Relaxed structures: amorphous Co68B21Ni11

A learned potential made each cell by melting and quenching, and DFT then relaxed it at 0 K.

A cell of the glass, with its volume free (B21Co67Ni11), relaxed in r2SCAN:
99
Lattice="9.8588 0 0 0 9.8588 0 0 0 9.8588" pbc="T T T"
Co 4.582 8.401 0.029
Co 8.476 1.16 0.21
Co 7.188 4.793 0.179
B 2.762 7.648 0.273
Co 6.746 7.138 0.367
Co 0.864 8.343 0.435
B 1.751 2.709 0.504
B 0.956 4.883 0.793
Co 9.086 6.521 0.972
Co 6.611 9.438 0.992
Co 0.817 0.785 1.067
Ni 9.358 3.514 1.09
B 4.457 0.128 1.293
Co 7.119 2.72 1.387
Co 2.898 4.164 1.418
Co 3.145 1.66 1.5
Co 2.135 6.395 1.631
B 6.236 5.867 1.8
Co 4.509 6.765 1.762
Co 8.891 8.943 1.896
Co 2.791 8.981 1.941
B 9.035 1.678 2.011
Co 5.245 4.148 2.019
Ni 5.372 1.619 2.292
Co 7.827 4.941 2.419
Ni 1.204 2.746 2.52
B 1.837 0.743 2.848
Co 7.074 7.461 2.778
Co 7.467 0.663 2.94
Co 0.447 5.14 2.896
Co 0.828 7.734 2.916
Co 5.257 9.027 2.954
B 8.938 6.735 3.052
Co 8.799 3.034 3.417
Ni 3.515 5.269 3.424
Ni 0.001 0.758 3.558
Co 3.936 2.952 3.722
Co 3.619 0.616 3.761
B 2.012 4.03 3.809
Co 3.468 7.596 3.761
Co 5.859 5.631 3.867
Co 6.449 3.306 3.987
B 5.539 7.554 4.378
Co 8.959 8.544 4.393
Co 1.844 9.124 4.486
Co 5.614 1.2 4.634
Co 8.253 5.573 4.631
Co 1.862 1.922 4.651
B 9.845 6.71 4.685
Co 1.851 6.196 4.835
Ni 6.817 9.087 4.865
Co 0.449 4.083 5.139
Ni 7.91 1.492 5.241
B 9.721 2.224 5.186
B 8.082 3.605 5.182
B 4.917 4.176 5.221
Co 4.409 8.952 5.535
Co 4.288 6.178 5.599
Co 2.855 4.03 5.67
Co 0.121 0.359 5.92
B 8.544 7.112 5.928
B 2.757 7.728 6.01
Co 3.91 1.843 6.145
Co 6.486 7.22 6.201
Co 6.691 4.964 6.26
Co 0.732 7.95 6.315
Ni 6.188 2.781 6.371
Co 2.356 0.117 6.631
Co 9.838 5.777 6.714
Co 6.318 0.498 6.925
Co 1.32 2.289 6.855
Ni 8.319 8.779 6.927
Co 8.757 3.375 6.966
Co 2.388 5.86 7.158
B 0.828 4.134 7.342
Co 4.39 4.175 7.417
Co 4.376 7.415 7.525
Co 8.513 1.207 7.654
Co 4.314 9.787 7.838
B 5.063 2.172 7.916
B 7.563 4.545 8.041
Co 8.111 6.604 8.124
Co 2.317 8.093 8.186
Co 0.595 0.048 8.332
B 0.1 7.854 8.271
Co 6.331 8.372 8.308
Co 5.84 5.806 8.375
Co 3.095 2.05 8.539
Co 6.947 2.696 8.7
B 7.046 0.376 8.902
Co 2.146 4.108 8.853
Co 9.411 4.649 8.93
Co 0.371 2.381 8.967
Co 1.107 6.298 9.149
Co 3.64 5.922 9.354
Ni 8.487 8.707 9.38
Co 2.71 0.07 9.594
Ni 5.268 1.168 9.665
Co 4.722 3.593 9.693

A cell of the glass, with its volume free (B21Co69Ni11), relaxed in r2SCAN:
101
Lattice="9.9366 0 0 0 9.9366 0 0 0 9.9366" pbc="T T T"
Co 3.861 2.115 0.046
Co 0.793 8.628 0.036
B 8.666 8.702 0.012
B 5.325 3.618 0.218
Co 5.74 5.742 0.349
B 7.135 1.221 0.448
Co 1.207 2.279 0.459
Co 9.46 0.615 0.739
Co 9.403 4.838 0.784
Co 3.104 8.226 0.829
Co 3.016 4.173 0.882
Ni 1.507 6.269 0.997
Co 7.189 4.058 1.139
Ni 8.2 7.026 1.144
B 3.715 0.384 1.346
B 9.463 2.912 1.516
Co 7.282 9.433 1.486
Co 5.597 1.842 1.558
Co 3.91 6.236 1.807
Co 5.395 8.087 1.959
Co 1.806 9.933 1.977
Co 7.963 1.779 2.129
Co 9.542 8.757 2.14
Co 4.96 4.122 2.217
B 1.52 7.875 2.234
Co 3.029 2.215 2.297
Co 1.125 4.083 2.329
B 8.335 5.507 2.394
Co 6.386 6.023 2.663
Co 0.451 1.684 2.812
B 6.605 3.078 2.821
Ni 9.906 6.616 2.998
Co 4.764 0.321 3.061
Co 8.68 3.744 3.218
B 3.139 4.163 3.25
Co 2.211 5.955 3.339
Ni 7.576 7.914 3.448
Co 3.203 8.157 3.457
B 6.63 9.653 3.556
Co 8.661 0.196 3.842
Co 4.505 2.745 4.143
Co 4.506 5.829 4.078
Co 0.977 8.933 4.092
Co 2.732 0.738 4.193
Co 6.717 1.682 4.195
Co 1.799 2.902 4.419
Co 6.377 4.283 4.355
Co 8.191 5.781 4.429
Co 5.234 8.332 4.432
B 0.616 0.864 4.589
Co 0.388 4.859 4.729
Ni 9.319 2.326 5.048
Co 1.483 6.999 5.272
Co 9.159 7.884 5.258
Co 2.834 4.787 5.439
Ni 4.968 0.59 5.501
Co 6.412 6.73 5.537
Ni 7.169 9.268 5.638
B 7.742 1.242 5.826
Co 3.004 9.126 5.905
Co 3.887 7.022 6.029
Co 8.021 4.066 6.058
Co 9.447 0.063 6.196
Co 3.546 2.57 6.221
Co 1.5 1.277 6.294
Co 5.209 4.701 6.266
Co 6.077 2.54 6.427
Co 0.773 3.659 6.686
Co 9.25 6.136 6.712
B 7.117 5.591 7.052
B 6.425 0.704 7.174
B 7.143 7.367 7.344
Co 1.064 8.336 7.291
Co 5.58 8.759 7.332
Ni 8.521 2.084 7.41
B 2.605 4.124 7.399
B 3.696 5.499 7.36
Co 1.754 6.031 7.379
B 2.249 0.04 7.671
Co 4.184 0.825 7.758
Co 8.76 8.323 7.905
Co 5.394 6.418 7.981
Co 2.271 2.283 8.25
Co 6.708 4.051 8.34
Co 9.083 4.351 8.277
Co 3.4 8.305 8.262
Co 0.324 0.561 8.428
Co 4.309 3.853 8.411
B 0.285 2.635 8.51
Ni 7.622 0.223 8.794
Co 6.003 1.963 8.916
Co 7.734 6.06 8.956
Ni 0.037 6.532 9.045
Co 1.39 4.404 9.138
B 1.874 7.221 9.083
Ni 3.406 6.037 9.324
Co 6.686 8.025 9.46
Co 2.506 0.295 9.627
Co 8.538 2.562 9.726
B 4.758 7.561 9.751
Co 5.056 9.719 9.868

A cell of the glass, with its volume free (B21Co67Ni11), relaxed in r2SCAN:
99
Lattice="9.8667 0 0 0 9.8667 0 0 0 9.8667" pbc="T T T"
Co 9.086 6.618 0.242
Ni 1.666 7.657 0.171
Co 9.684 9.247 0.243
B 5.257 8.433 0.278
Co 2.294 2.796 0.41
Co 2.105 5.321 0.513
Ni 3.515 9.252 0.655
Co 5.257 2.994 0.758
Co 9.619 1.942 0.938
Co 5.612 0.38 1.013
Co 0.062 4.288 1.031
Co 3.931 6.871 0.979
B 3.732 1.465 1.12
Co 1.621 0.437 1.274
B 3.684 4.495 1.335
Co 6.393 7.067 1.429
B 6.904 3.73 1.634
B 7.714 9.55 1.554
Co 7.331 1.661 1.821
B 0.709 8.527 1.96
B 2.005 4.035 2.105
Co 7.998 5.422 2.062
Co 8.605 7.82 2.074
Co 5.426 5.038 2.208
Ni 0.748 6.416 2.185
Co 3.768 2.969 2.638
Co 9.347 0.336 2.692
Co 4.893 8.339 2.667
Co 1.349 2.201 2.781
Co 2.551 8.01 2.834
Co 3.435 0.618 2.859
Co 8.603 3.27 2.885
Co 3.062 5.572 3.006
Co 5.692 0.562 3.434
Co 6.081 2.971 3.355
Ni 0.615 4.425 3.545
Ni 7.439 8.955 3.658
Co 6.323 6.691 3.824
Co 1.478 0.067 3.922
Co 0.169 8.032 3.922
B 6.908 4.695 4.006
Co 8.729 6.024 4.129
Ni 7.755 1.473 4.194
Co 2.557 3.625 4.522
Co 4.768 4.621 4.647
B 5.761 8.476 4.619
Co 1.513 6.287 4.671
Co 4.495 1.896 4.832
Co 0.183 2.117 4.79
Co 3.978 6.922 4.813
Co 3.868 9.293 4.786
Co 8.519 3.879 5.211
Co 9.241 9.663 5.358
Co 2.319 1.529 5.502
Co 7.917 7.689 5.663
Co 6.367 0.315 5.825
Co 6.405 3.034 5.776
B 2.906 5.022 5.937
Co 6.678 5.547 5.946
B 0.276 7.617 5.901
B 8.366 1.527 6.011
Co 1.635 9.111 6.25
Ni 0.974 3.961 6.267
Co 9.41 5.843 6.394
B 3.471 8.106 6.429
Ni 5.532 7.976 6.533
Co 3.918 3.248 6.612
B 9.27 2.779 6.851
Co 2.036 6.731 6.869
Co 3.848 0.273 6.953
B 5.37 1.633 7.128
Co 4.344 5.883 7.062
Co 7.904 9.204 7.474
Co 9.747 0.891 7.581
Co 7.357 1.799 7.635
Ni 7.911 4.195 7.593
Co 2.115 2.054 7.761
B 6.126 5.29 7.896
Co 7.837 6.678 7.929
Co 0.081 8.1 7.938
Co 2.413 4.508 8.036
Co 5.636 3.341 8.239
Co 3.666 8.086 8.413
Co 5.782 9.634 8.399
Co 0.551 5.763 8.527
Co 0.199 3.241 8.64
Co 1.911 9.663 8.641
B 3.672 3.241 8.768
B 2.836 6.328 8.8
Co 5.661 7.028 8.854
Co 4.115 1.397 9.047
B 0.952 1.395 9.335
B 6.153 1.687 9.325
B 8.771 4.807 9.264
Ni 4.381 5.012 9.401
Ni 7.856 0.674 9.592
Co 7.477 8.275 9.684
Co 7.796 3.063 9.803
Co 6.791 5.152 9.841

A cell of the glass, with its volume free (B21Co69Ni11), relaxed in r2SCAN:
101
Lattice="9.9311 0 0 0 9.9311 0 0 0 9.9311" pbc="T T T"
Co 4.291 5.705 0.131
Co 8.801 9.82 0.391
Co 6.411 9.224 0.589
Co 4.265 7.991 0.728
Co 2.546 9.754 0.66
Co 6.269 4.043 0.804
Ni 0.687 1.562 0.929
Co 2.111 6.71 0.965
Co 2.824 4.115 1.135
Co 7.118 1.662 1.373
Co 8.958 3.194 1.508
Co 6.182 6.704 1.607
B 0.058 6.969 1.554
Co 8.281 5.466 1.687
Co 0.575 9.059 1.934
Ni 4.665 2.682 2.006
Co 4.539 0.23 2.064
Co 0.752 4.96 2.11
Co 8.236 7.99 2.149
Co 2.473 1.672 2.33
B 5.756 8.578 2.394
B 0.886 2.983 2.543
B 2.779 5.729 2.532
Co 4.773 5.143 2.578
Co 6.773 3.583 2.933
Co 9.726 1.101 2.958
Co 4.02 7.549 3.011
Co 7.36 9.928 3.024
B 7.996 2.048 3.242
Co 1.515 7.25 3.376
Co 2.52 9.446 3.351
Ni 2.847 3.86 3.486
Co 9.294 6.377 3.689
Co 9.165 3.69 3.757
Co 7.163 5.548 3.946
Co 6.615 7.786 4.02
Co 9.321 8.786 4.046
Co 3.847 1.616 4.135
Co 6.197 1.627 4.211
B 2.928 6.03 4.245
Ni 4.968 3.696 4.449
Co 1.313 2.299 4.483
Co 4.881 9.388 4.465
Co 1.091 4.902 4.562
B 0.672 0.387 4.787
Co 4.902 6.203 4.8
Co 8.789 1.463 5.129
B 1.366 8.706 5.066
Co 7.294 3.454 5.307
Co 3.196 7.794 5.549
Co 2.606 0.309 5.629
B 9.824 3.261 5.589
Co 7.121 9.637 5.609
Co 8.176 7.324 5.732
Co 0.991 6.851 5.778
Co 9.004 5.168 5.913
Co 3.025 5.023 5.976
Co 6.521 5.456 6.201
Co 5.061 1.336 6.315
B 7.1 1.699 6.333
Co 3.007 2.638 6.265
Ni 9.657 9.213 6.294
Co 5.731 7.859 6.398
B 4.258 9.37 6.506
Co 0.779 1.573 6.677
Co 5.062 3.738 6.688
Co 1.099 4.107 6.956
Ni 8.73 3.104 7.252
Co 4.468 6.08 7.327
Co 1.735 8.713 7.506
Ni 8.319 0.71 7.665
Co 9.758 7.071 7.692
Co 7.673 8.386 7.761
Co 7.744 6.027 7.941
Co 3.356 0.67 8.023
B 9.514 4.897 7.978
Co 5.849 9.844 8.017
B 1.972 2.438 8.052
Ni 6.577 2.402 8.136
Co 3.981 8.202 8.093
B 4.442 2.441 8.164
Co 2.174 6.427 8.154
B 9.567 9.089 8.309
Co 3.2 4.105 8.422
Co 5.829 4.7 8.569
Ni 0.912 0.658 8.803
Co 5.921 7.307 8.998
B 7.124 0.838 9.371
Co 0.805 3.499 9.355
Co 8.194 4.228 9.39
B 2.573 8.045 9.412
Co 8.787 2.057 9.463
B 4.464 9.579 9.566
B 1.96 5.155 9.668
Co 0.073 5.806 9.743
Co 0.635 8.187 9.729
Ni 5.187 1.463 9.85
Co 2.828 2.075 9.898
B 4.491 3.429 9.903
B 6.985 5.79 9.908
Ni 8.216 7.417 9.893
